Relaxed structures: R-3m KPrO2(0001) on Immm CsS(011)

8 cells of KPrO2(0001) on 3 of CsS(011), with [1-100] along [11-1]; the film is strained by −0.2% and −3.6% in the plane and +1.5% along its normal. The learned potential PET-MAD placed the film on the substrate, for up to three pairs of terminations. DFT then relaxed up to 6 Å on each side of the interface, with the rest of the substrate held and the rest of the film rigid, and the same atoms of each slab alone.

The interface (24 Cs, 24 K, 48 O, 24 Pr and 24 S atoms), relaxed in r2SCAN+rVV10:
144
Lattice="2.5659 5.7597 0 -12.8294 5.7597 0 0 0 53.76" pbc="T T F"
Cs -5.136 2.55 7.075
Cs -0.004 2.55 7.075
Cs -7.702 8.31 7.075
S -10.271 6.061 7.578
S -5.139 6.061 7.578
S -0.007 6.061 7.578
S -2.573 1.634 9.224
S -10.27 7.394 9.224
S -5.139 7.394 9.224
Cs -7.705 5.11 9.727
Cs -2.573 5.11 9.727
Cs -10.271 10.87 9.727
Cs -2.566 1.47 12.722
Cs -10.264 7.229 12.722
Cs -5.132 7.229 12.722
S -7.698 4.945 13.241
S -2.566 4.945 13.241
S -10.264 10.705 13.241
S 0 0.525 14.865
S -7.698 6.285 14.865
S -2.566 6.285 14.865
Cs -5.132 4.001 15.385
Cs 0 4.001 15.385
Cs -7.698 9.761 15.385
Cs 0 0.376 18.377
Cs -7.698 6.135 18.377
Cs -2.566 6.135 18.377
S -5.132 3.851 18.896
S 0 3.851 18.896
S -7.698 9.611 18.896
S -10.264 5.191 20.52
S -5.132 5.191 20.52
S 0 5.191 20.52
Cs -2.566 2.907 21.04
Cs -10.264 8.667 21.04
Cs -5.132 8.667 21.04
Cs -5.171 5.003 23.874
Cs -9.681 5.69 23.869
Cs 0.344 5.09 24.006
S -5.303 8.518 24.568
S -2.729 2.537 25.046
S -2.533 4.537 25.697
S -10.441 8.624 25.653
S -9.546 10.525 25.92
S -7.581 4.262 26.009
Cs -3.13 7.236 27.336
Cs -7.426 8.164 27.366
Cs 0.452 5.124 27.755
K 0.663 1.515 28.097
K -9.46 5.669 28.113
K -2.555 2.979 28.226
K -5.662 4.73 28.2
O -0.552 3.239 29.888
O -3.756 4.692 29.906
O -6.994 6.139 29.865
O -0.839 6.912 29.934
O -10.218 7.494 29.929
O -4.018 8.358 29.918
O 2.317 5.499 30.004
O -7.302 9.768 29.992
Pr 1.508 3.524 31.121
Pr -7.818 4.248 31.149
Pr -1.711 4.998 31.128
Pr -4.921 6.449 31.127
Pr -8.15 7.838 31.12
Pr -4.601 2.827 31.219
Pr -1.395 1.375 31.258
Pr -11.039 5.667 31.259
O -2.556 3.116 32.446
O -5.762 4.547 32.408
O 0.311 5.205 32.414
O -8.961 5.945 32.438
O -2.892 6.662 32.401
O -6.093 8.092 32.389
O -9.326 9.498 32.431
O 0.649 1.657 32.463
K -0.533 3.309 34.321
K -3.74 4.75 34.321
K 2.354 5.469 34.321
K -6.947 6.189 34.321
K -0.853 6.909 34.321
K -10.155 7.629 34.321
K -4.061 8.349 34.321
K -7.268 9.789 34.321
O -1.397 1.377 36.221
O -4.604 2.817 36.221
O 1.49 3.537 36.221
O -7.811 4.257 36.221
O -1.717 4.976 36.221
O -11.018 5.697 36.221
O -4.925 6.416 36.221
O -8.132 7.856 36.221
Pr 0.643 1.629 37.469
Pr -2.564 3.069 37.469
Pr -5.772 4.509 37.469
Pr 0.322 5.229 37.469
Pr -8.979 5.949 37.469
Pr -2.885 6.669 37.469
Pr -6.092 8.109 37.469
Pr -9.3 9.549 37.469
O -0.525 3.322 38.718
O -3.732 4.761 38.718
O 2.361 5.481 38.718
O -6.94 6.202 38.718
O -0.846 6.921 38.718
O -10.147 7.641 38.718
O -4.053 8.361 38.718
O -7.26 9.801 38.718
K -1.388 1.39 40.617
K -4.595 2.83 40.617
K 1.499 3.549 40.617
K -7.803 4.269 40.617
K -1.709 4.989 40.617
K -11.01 5.709 40.617
K -4.916 6.429 40.617
K -8.123 7.869 40.617
O 0.619 1.584 42.447
O -2.589 3.024 42.447
O -5.796 4.464 42.447
O -9.003 5.904 42.447
O 0.349 5.296 42.534
O -2.858 6.736 42.534
O -6.066 8.176 42.534
O -9.273 9.616 42.534
Pr -0.525 3.335 43.625
Pr -3.732 4.775 43.625
Pr -6.939 6.215 43.625
Pr -10.147 7.655 43.625
Pr 2.353 5.477 43.909
Pr -0.854 6.917 43.909
Pr -4.062 8.357 43.909
Pr -7.269 9.797 43.909
O 1.485 3.515 44.89
O -1.722 4.955 44.89
O -4.93 6.395 44.89
O -8.137 7.835 44.89
O -1.322 1.538 45.069
O -4.53 2.978 45.069
O -7.737 4.418 45.069
O -10.944 5.858 45.069
K 0.744 1.85 46.67
K -2.463 3.289 46.67
K -5.67 4.729 46.67
K -8.878 6.169 46.67

The strained slab of R-3m KPrO2(0001) alone (24 K, 48 O and 24 Pr atoms), relaxed in r2SCAN+rVV10:
96
Lattice="2.5659 5.7597 0 -12.8294 5.7597 0 0 0 32" pbc="T T F"
K 0.553 1.4 6.856
K -2.655 2.84 6.856
K -5.863 4.28 6.856
K -9.068 5.719 6.856
O -0.598 3.133 8.386
O -3.805 4.574 8.386
O -7.012 6.013 8.387
O -10.219 7.453 8.386
O 2.377 5.494 8.56
O -0.831 6.934 8.56
O -4.038 8.374 8.561
O -7.245 9.813 8.561
Pr 1.504 3.528 9.567
Pr -1.703 4.968 9.567
Pr -4.911 6.408 9.567
Pr -8.118 7.848 9.567
Pr -1.395 1.343 9.839
Pr -4.602 2.783 9.84
Pr -7.809 4.223 9.841
Pr -11.017 5.662 9.84
O 0.299 5.14 10.907
O -2.908 6.58 10.907
O -6.115 8.02 10.908
O -9.323 9.46 10.907
O 0.675 1.665 11
O -2.532 3.105 11
O -5.739 4.544 11
O -8.947 5.985 11
K -0.524 3.292 12.852
K -3.732 4.732 12.852
K 2.362 5.452 12.852
K -6.939 6.172 12.852
K -0.845 6.892 12.852
K -10.146 7.612 12.852
K -4.053 8.332 12.852
K -7.26 9.771 12.852
O -1.388 1.359 14.752
O -4.596 2.799 14.752
O 1.498 3.519 14.752
O -7.803 4.239 14.752
O -1.709 4.959 14.752
O -11.01 5.679 14.752
O -4.916 6.399 14.752
O -8.124 7.839 14.752
Pr 0.651 1.611 15.999
Pr -2.556 3.051 15.999
Pr -5.764 4.491 15.999
Pr 0.33 5.211 15.999
Pr -8.971 5.931 15.999
Pr -2.877 6.651 15.999
Pr -6.084 8.091 15.999
Pr -9.292 9.531 15.999
O -0.517 3.304 17.249
O -3.724 4.744 17.249
O 2.37 5.464 17.249
O -6.932 6.184 17.249
O -0.838 6.904 17.249
O -10.139 7.624 17.249
O -4.045 8.344 17.249
O -7.252 9.784 17.249
K -1.38 1.372 19.148
K -4.587 2.812 19.148
K 1.507 3.532 19.148
K -7.794 4.252 19.148
K -1.7 4.972 19.148
K -11.002 5.692 19.148
K -4.908 6.412 19.148
K -8.115 7.852 19.148
O 0.627 1.566 20.977
O -2.58 3.006 20.977
O -5.788 4.446 20.977
O -8.995 5.886 20.977
O 0.357 5.279 21.065
O -2.85 6.719 21.065
O -6.058 8.159 21.065
O -9.265 9.599 21.065
Pr -0.517 3.318 22.156
Pr -3.724 4.758 22.156
Pr -6.931 6.197 22.156
Pr -10.139 7.637 22.156
Pr 2.361 5.459 22.44
Pr -0.846 6.899 22.44
Pr -4.054 8.339 22.44
Pr -7.261 9.779 22.44
O 1.493 3.498 23.421
O -1.714 4.938 23.421
O -4.921 6.378 23.421
O -8.129 7.818 23.421
O -1.314 1.52 23.6
O -4.521 2.96 23.6
O -7.729 4.4 23.6
O -10.936 5.84 23.6
K 0.752 1.832 25.2
K -2.455 3.272 25.2
K -5.662 4.712 25.2
K -8.87 6.152 25.2
